Relaxed structures: P-3m1 HfTe2(0001) on P63/mmc Ru(0001)

4 cells of HfTe2(0001) on 9 of Ru(0001), with [2-1-10] along [11-20]; the film is strained by +2.1% and +2.1% in the plane and −1.7% along its normal. The learned potential PET-MAD placed the film on the substrate, for up to three pairs of terminations. DFT then relaxed up to 6 Å on each side of the interface, with the rest of the substrate held and the rest of the film rigid, and the same atoms of each slab alone.

The interface (8 Hf, 54 Ru and 16 Te atoms), relaxed in r2SCAN+rVV10:
78
Lattice="8.0975 0 0 -4.0488 7.0126 0 0 0 38.4" pbc="T T F"
Ru 0.001 1.557 7.641
Ru 2.7 1.557 7.641
Ru 5.399 1.557 7.641
Ru -1.349 3.895 7.641
Ru 1.35 3.895 7.641
Ru 4.05 3.895 7.641
Ru -2.698 6.232 7.641
Ru 0.001 6.232 7.641
Ru 2.7 6.232 7.641
Ru 1.35 0.779 9.694
Ru 4.049 0.779 9.694
Ru 6.748 0.779 9.694
Ru 0 3.117 9.694
Ru 2.699 3.117 9.694
Ru 5.399 3.117 9.694
Ru -1.349 5.455 9.694
Ru 1.35 5.455 9.694
Ru 4.049 5.455 9.694
Ru -0.001 1.557 11.845
Ru 2.699 1.557 11.845
Ru 5.398 1.557 11.845
Ru -1.35 3.895 11.845
Ru 1.349 3.895 11.845
Ru 4.048 3.895 11.845
Ru -2.7 6.232 11.845
Ru -0.001 6.232 11.845
Ru 2.699 6.232 11.845
Ru 1.38 0.761 14.002
Ru 4.078 0.763 14
Ru 6.779 0.76 14.006
Ru 0.028 3.1 14.001
Ru 2.727 3.099 14.003
Ru 5.426 3.098 14
Ru -1.322 5.437 13.991
Ru 1.377 5.436 14.001
Ru 4.078 5.435 14.002
Ru 0.008 1.548 16.126
Ru 2.708 1.553 16.132
Ru 5.409 1.551 16.124
Ru -1.344 3.89 16.12
Ru 1.355 3.891 16.131
Ru 4.057 3.889 16.132
Ru -2.687 6.225 16.123
Ru 0.007 6.23 16.12
Ru 2.711 6.23 16.126
Ru 6.761 0.77 18.142
Ru 1.342 0.769 18.179
Ru 4.077 0.766 18.177
Ru -0.004 3.097 18.171
Ru 2.71 3.11 18.175
Ru 5.422 3.098 18.177
Ru -1.339 5.448 18.168
Ru 1.364 5.466 18.171
Ru 4.053 5.465 18.178
Te 0.713 1.99 20.614
Te 4.665 1.986 20.606
Te 2.685 5.407 20.614
Te -1.348 5.458 20.766
Hf -1.361 3.079 22.403
Hf -3.413 6.65 22.386
Hf 0.706 6.659 22.402
Hf 2.679 3.133 22.464
Te 2.706 0.767 24.073
Te 6.762 0.776 24.116
Te 0.664 4.296 24.079
Te 4.742 4.293 24.073
Te 0.706 1.937 27.336
Te 4.755 1.937 27.336
Te -1.318 5.444 27.336
Te 2.731 5.444 27.336
Hf -1.319 3.097 29.042
Hf 2.73 3.097 29.042
Hf -3.343 6.603 29.042
Hf 0.706 6.603 29.042
Te 2.732 0.766 30.756
Te 6.78 0.766 30.756
Te 0.707 4.272 30.756
Te 4.756 4.272 30.756

The strained slab of P-3m1 HfTe2(0001) alone (8 Hf and 16 Te atoms), relaxed in r2SCAN+rVV10:
24
Lattice="8.0975 0 0 -4.0488 7.0126 0 0 0 24" pbc="T T F"
Te 0.677 1.954 6.932
Te 4.725 1.954 6.932
Te -1.347 5.46 6.933
Te 2.702 5.459 6.932
Hf -1.349 3.119 8.643
Hf 2.701 3.119 8.648
Hf -3.369 6.628 8.645
Hf 0.682 6.625 8.643
Te 2.702 0.784 10.352
Te 6.75 0.785 10.352
Te 0.676 4.292 10.352
Te 4.727 4.292 10.352
Te 0.689 1.956 13.648
Te 4.738 1.956 13.648
Te -1.335 5.462 13.648
Te 2.713 5.462 13.648
Hf -1.336 3.116 15.354
Hf 2.713 3.116 15.354
Hf -3.36 6.622 15.354
Hf 0.688 6.622 15.354
Te 2.714 0.784 17.068
Te 6.763 0.784 17.068
Te 0.69 4.291 17.068
Te 4.739 4.291 17.068
